Relaxed structures: P-3m1 MgCl2(0001) on Cmcm CaSO4(100)

4 cells of MgCl2(0001) on 1 of CaSO4(100), with [1-100] along [010]; the film is strained by −1.3% and −3.6% in the plane and +3.0% along its normal. The learned potential PET-MAD placed the film on the substrate, for up to three pairs of terminations. DFT then relaxed up to 6 Å on each side of the interface, with the rest of the substrate held and the rest of the film rigid, and the same atoms of each slab alone.

The interface (12 Ca, 32 Cl, 16 Mg, 48 O and 12 S atoms), relaxed in r2SCAN+rVV10:
120
Lattice="6.1802 0 0 0 6.9712 0 0 0 56" pbc="T T F"
O 6.127 1.747 6.57
O 0.054 5.233 6.572
O 1.854 0.574 7.578
S 0.934 1.746 7.639
O 1.854 2.918 7.581
O 4.328 4.059 7.581
S 5.246 5.231 7.643
O 4.326 6.402 7.585
Ca 4.066 1.745 7.817
Ca 2.111 5.231 7.816
O 0.186 1.744 8.932
O 5.996 5.231 8.934
O 3.147 1.741 10.024
O 3.034 5.231 10.024
O 4.911 0.56 11.206
Ca 0.917 1.743 11.198
S 4.026 1.743 11.215
O 4.91 2.926 11.205
O 1.27 4.045 11.203
S 2.154 5.229 11.215
Ca 5.262 5.229 11.199
O 1.269 6.411 11.207
O 3.157 1.743 12.407
O 3.023 5.228 12.407
O 0.067 1.743 13.503
O 6.114 5.228 13.503
O 1.824 0.563 14.691
S 0.94 1.743 14.691
Ca 4.013 1.743 14.691
O 1.824 2.922 14.691
O 4.356 4.049 14.691
Ca 2.167 5.228 14.691
S 5.24 5.228 14.691
O 4.356 6.408 14.691
O 0.067 1.743 15.88
O 6.114 5.228 15.88
O 3.157 1.743 16.975
O 3.023 5.228 16.975
O 4.914 0.563 18.164
Ca 0.923 1.743 18.164
S 4.03 1.743 18.164
O 4.914 2.922 18.164
O 1.266 4.049 18.164
S 2.15 5.228 18.164
Ca 5.257 5.228 18.164
O 1.266 6.408 18.164
O 3.157 1.743 19.352
O 3.023 5.228 19.352
O 0.067 1.743 20.448
O 6.114 5.228 20.448
O 1.828 0.563 21.645
S 0.942 1.745 21.638
Ca 4.017 1.745 21.647
O 1.827 2.928 21.643
O 4.353 4.048 21.646
Ca 2.163 5.231 21.648
S 5.238 5.231 21.64
O 4.353 6.413 21.643
O 0.065 1.746 22.832
O 6.114 5.232 22.835
O 3.28 1.75 23.902
O 2.895 5.238 23.905
Ca 0.968 1.755 25.053
Ca 5.211 5.241 25.072
S 4.028 1.755 25.193
S 2.149 5.241 25.196
O 4.945 0.583 25.264
O 4.944 2.929 25.257
O 1.232 4.068 25.267
O 1.232 6.414 25.263
O 3.036 1.758 26.261
O 3.14 5.243 26.264
Cl 2.07 0.026 28.744
Cl 5.204 1.765 28.73
Cl 2.07 3.503 28.744
Cl 5.205 5.251 28.706
Mg 3.121 1.765 30.115
Mg 3.117 5.251 30.103
Mg 0.047 0.026 30.156
Mg 0.047 3.504 30.157
Cl 4.16 0.017 31.517
Cl 4.16 3.514 31.517
Cl 1.075 5.251 31.549
Cl 1.08 1.765 31.56
Cl 0.005 0.029 34.668
Cl 3.096 1.772 34.668
Cl 0.005 3.514 34.668
Cl 3.096 5.257 34.668
Mg 4.132 0.03 36.069
Mg 1.042 1.773 36.069
Mg 4.132 3.515 36.069
Mg 1.042 5.258 36.069
Cl 2.077 0.029 37.471
Cl 5.167 1.772 37.471
Cl 2.077 3.515 37.471
Cl 5.167 5.258 37.471
Cl 0.005 0.029 40.688
Cl 3.096 1.772 40.688
Cl 0.005 3.514 40.688
Cl 3.096 5.257 40.688
Mg 4.132 0.03 42.089
Mg 1.042 1.773 42.089
Mg 4.132 3.515 42.089
Mg 1.042 5.258 42.089
Cl 2.077 0.029 43.491
Cl 5.167 1.772 43.491
Cl 2.077 3.515 43.491
Cl 5.167 5.258 43.491
Cl 0.041 0.032 46.617
Cl 3.131 1.775 46.617
Cl 0.041 3.518 46.617
Cl 3.131 5.26 46.617
Mg 4.166 0.033 48.012
Mg 1.076 1.776 48.012
Mg 4.166 3.519 48.012
Mg 1.076 5.262 48.012
Cl 2.113 0.032 49.419
Cl 5.203 1.774 49.419
Cl 2.113 3.517 49.419
Cl 5.203 5.26 49.419

The strained slab of P-3m1 MgCl2(0001) alone (32 Cl and 16 Mg atoms), relaxed in r2SCAN+rVV10:
48
Lattice="6.1802 0 0 0 6.9712 0 0 0 34.56" pbc="T T F"
Cl 2.094 0.03 6.935
Cl 5.185 1.772 6.934
Cl 2.095 3.514 6.935
Cl 5.184 5.257 6.929
Mg 0.039 0.03 8.341
Mg 3.13 1.774 8.341
Mg 0.039 3.518 8.342
Mg 3.129 5.26 8.34
Cl 4.168 0.03 9.739
Cl 1.077 1.773 9.738
Cl 4.168 3.517 9.739
Cl 1.077 5.259 9.743
Cl 0.011 0.033 12.88
Cl 3.102 1.776 12.88
Cl 0.011 3.519 12.88
Cl 3.102 5.261 12.88
Mg 4.138 0.034 14.282
Mg 1.048 1.777 14.282
Mg 4.138 3.52 14.282
Mg 1.048 5.262 14.282
Cl 2.083 0.034 15.684
Cl 5.173 1.776 15.684
Cl 2.083 3.519 15.684
Cl 5.173 5.262 15.684
Cl 0.011 0.033 18.9
Cl 3.102 1.776 18.9
Cl 0.011 3.519 18.9
Cl 3.102 5.261 18.9
Mg 4.138 0.034 20.301
Mg 1.048 1.777 20.301
Mg 4.138 3.52 20.301
Mg 1.048 5.262 20.301
Cl 2.083 0.034 21.703
Cl 5.173 1.776 21.703
Cl 2.083 3.519 21.703
Cl 5.173 5.262 21.703
Cl 0.047 0.036 24.829
Cl 3.137 1.779 24.829
Cl 0.047 3.522 24.829
Cl 3.137 5.265 24.829
Mg 4.172 0.038 26.225
Mg 1.082 1.78 26.225
Mg 4.172 3.523 26.225
Mg 1.082 5.266 26.225
Cl 2.119 0.036 27.631
Cl 5.209 1.778 27.631
Cl 2.119 3.521 27.631
Cl 5.209 5.264 27.631
